Relaxed surfaces of CaLu2Rh2Si2Ge (Cmc21)

Miller indices refer to the conventional cell with roughly a = 4.2 Å, b = 10.6 Å, c = 13.7 Å. A slab's termination, or an adsorbate's site, needn't be the most stable one. Unless it was free, the lattice is the bulk crystal's, which may come from another functional.

A (010) slab (4 Ca, 4 Ge, 8 Lu, 8 Rh and 8 Si atoms), relaxed in r2SCAN:
32
Lattice="4.1554 0 0 0 13.641 0 0 0 24.2746" pbc="T T F"
Ca 0 5.281 7.493
Lu 0 1.437 7.757
Si 2.078 13.159 8.087
Si 2.078 7.457 8.152
Ge 2.078 3.357 8.469
Lu 2.078 10.305 8.492
Rh 0 7.885 9.117
Rh 0 12.612 9.137
Rh 2.078 5.748 9.842
Rh 2.078 1.106 9.975
Ge 0 10.146 10.447
Lu 0 3.404 10.486
Si 0 6.278 10.889
Si 0 0.54 10.99
Lu 2.078 8.319 11.328
Ca 2.078 12.04 11.373
Lu 2.078 1.498 12.946
Ca 2.078 5.22 12.902
Si 0 7.361 13.284
Si 0 13.099 13.385
Ge 0 3.326 13.828
Lu 0 10.225 13.788
Rh 2.078 7.927 14.3
Rh 2.078 12.568 14.432
Rh 0 5.792 15.138
Rh 0 1.065 15.158
Lu 2.078 3.484 15.782
Ge 2.078 10.177 15.806
Si 2.078 0.636 16.123
Si 2.078 6.338 16.187
Lu 0 8.257 16.517
Ca 0 12.102 16.781

A (001) slab (2 Ca, 2 Ge, 4 Lu, 4 Rh and 4 Si atoms), relaxed in r2SCAN with the first 5 atoms held:
16
Lattice="4.1554 0 0 2.0777 5.2856 0 0 0 27.0721" pbc="T T F"
Si 4.155 1.275 11.535
Rh 2.078 2.3 12.065
Ca 4.155 4.517 12.632
Lu 4.155 1.595 14.44
Ge 2.078 3.612 14.519
Ge 4.155 1.665 7.678
Lu 2.078 3.642 7.688
Lu 2.078 0.804 9.497
Rh 4.155 3.103 9.961
Si 2.078 4.143 10.485
Lu 4.155 4.492 16.348
Rh 2.078 2.179 16.736
Si 4.155 1.128 17.317
Si 2.078 4.105 18.521
Rh 4.155 3.082 18.645
Ca 2.078 0.991 19.557

A (041) slab (8 Ca, 8 Ge, 16 Lu, 16 Rh and 16 Si atoms), relaxed in r2SCAN with the first 27 atoms held:
64
Lattice="4.1554 0 0 2.0777 27.7893 0 0 0 27.3794" pbc="T T F"
Ge 2.078 4.599 11.604
Si 2.078 0.757 11.943
Si 4.155 15.745 11.976
Ge 4.155 11.664 12.21
Rh 2.078 7.258 12.425
Ca 2.078 13.689 12.74
Lu 4.155 25.755 12.809
Si 4.155 22.87 12.892
Rh 4.155 0.432 13.05
Ca 2.078 20.678 12.951
Si 4.155 7.973 13.331
Rh 2.078 2.67 13.44
Lu 2.078 10.027 13.381
Lu 4.155 5.06 13.57
Lu 2.078 17.041 13.724
Rh 2.078 23.586 13.822
Ge 4.155 18.997 14.198
Si 4.155 15.154 14.537
Si 4.155 2.353 14.57
Ge 2.078 26.061 14.805
Rh 4.155 21.656 15.02
Ca 2.078 0.297 15.334
Lu 4.155 12.363 15.404
Ca 2.078 7.286 15.546
Si 4.155 9.478 15.486
Rh 2.078 14.829 15.644
Si 2.078 22.371 15.925
Ca 4.155 19.551 7.502
Si 2.078 21.56 7.754
Lu 2.078 24.318 7.784
Lu 4.155 15.955 8.625
Rh 4.155 22.461 8.65
Ge 2.078 17.956 8.957
Si 2.078 14.155 9.331
Ge 4.155 25.043 9.593
Rh 2.078 20.543 9.912
Ca 2.078 27.182 10.026
Lu 2.078 11.439 10.247
Ca 4.155 6.313 10.252
Si 2.078 8.582 10.418
Rh 4.155 13.823 10.463
Si 4.155 21.322 10.741
Lu 2.078 23.37 10.849
Rh 2.078 16.067 10.871
Lu 4.155 18.427 10.913
Lu 4.155 2.675 11.284
Rh 4.155 9.196 11.287
Lu 4.155 24.359 15.892
Rh 4.155 17.061 15.974
Lu 2.078 19.514 16.109
Lu 2.078 3.724 16.299
Rh 2.078 10.253 16.346
Ge 4.155 5.702 16.835
Si 2.078 16.804 17.01
Si 4.155 1.796 17.134
Ge 2.078 12.742 17.397
Rh 4.155 8.361 17.624
Ca 4.155 14.8 18.037
Rh 2.078 1.813 18.154
Si 2.078 9.158 18.536
Lu 4.155 11.052 18.514
Rh 4.155 3.809 18.563
Lu 2.078 6.32 18.713
Si 2.078 3.639 19.551

A (021) slab (6 Ca, 6 Ge, 12 Lu, 12 Rh and 12 Si atoms), relaxed in r2SCAN with the first 24 atoms held:
48
Lattice="4.1554 0 0 2.0777 14.6292 0 0 0 30.9808" pbc="T T F"
Lu 4.155 6.428 12.039
Rh 4.155 1.781 12.348
Rh 2.078 4.053 12.335
Lu 4.155 13.94 12.549
Si 4.155 11.115 13.142
Si 4.155 3.941 13.504
Ca 2.078 8.968 13.589
Rh 2.078 11.985 13.93
Ge 2.078 14.595 14.458
Ca 2.078 2.053 14.62
Lu 2.078 5.526 14.995
Ge 4.155 7.535 15.114
Rh 4.155 10.298 15.451
Lu 4.155 13.192 15.9
Si 4.155 3.814 16.129
Si 2.078 11.162 16.216
Lu 2.078 8.337 16.967
Rh 2.078 3.69 17.276
Rh 4.155 5.963 17.264
Lu 4.155 1.22 17.477
Si 2.078 13.025 18.07
Si 2.078 5.851 18.432
Ca 4.155 10.878 18.517
Rh 4.155 13.895 18.858
Lu 2.078 11.654 7.852
Si 2.078 8.935 8.304
Ca 4.155 6.92 8.435
Rh 4.155 9.971 9.027
Ca 4.155 0.227 9.539
Ge 4.155 12.678 9.509
Lu 4.155 3.688 10.24
Ge 2.078 5.681 10.185
Rh 2.078 8.335 10.619
Lu 2.078 11.266 11.037
Si 2.078 1.88 11.154
Si 4.155 9.246 11.295
Ge 2.078 1.847 19.339
Ca 4.155 3.937 19.73
Lu 4.155 7.482 19.905
Ge 2.078 9.525 20.076
Rh 2.078 12.264 20.382
Lu 4.155 0.426 20.776
Si 2.078 5.779 21.105
Si 4.155 13.185 21.163
Lu 4.155 10.45 21.825
Rh 4.155 5.949 22.102
Rh 2.078 7.995 22.141
Si 4.155 7.992 23.154
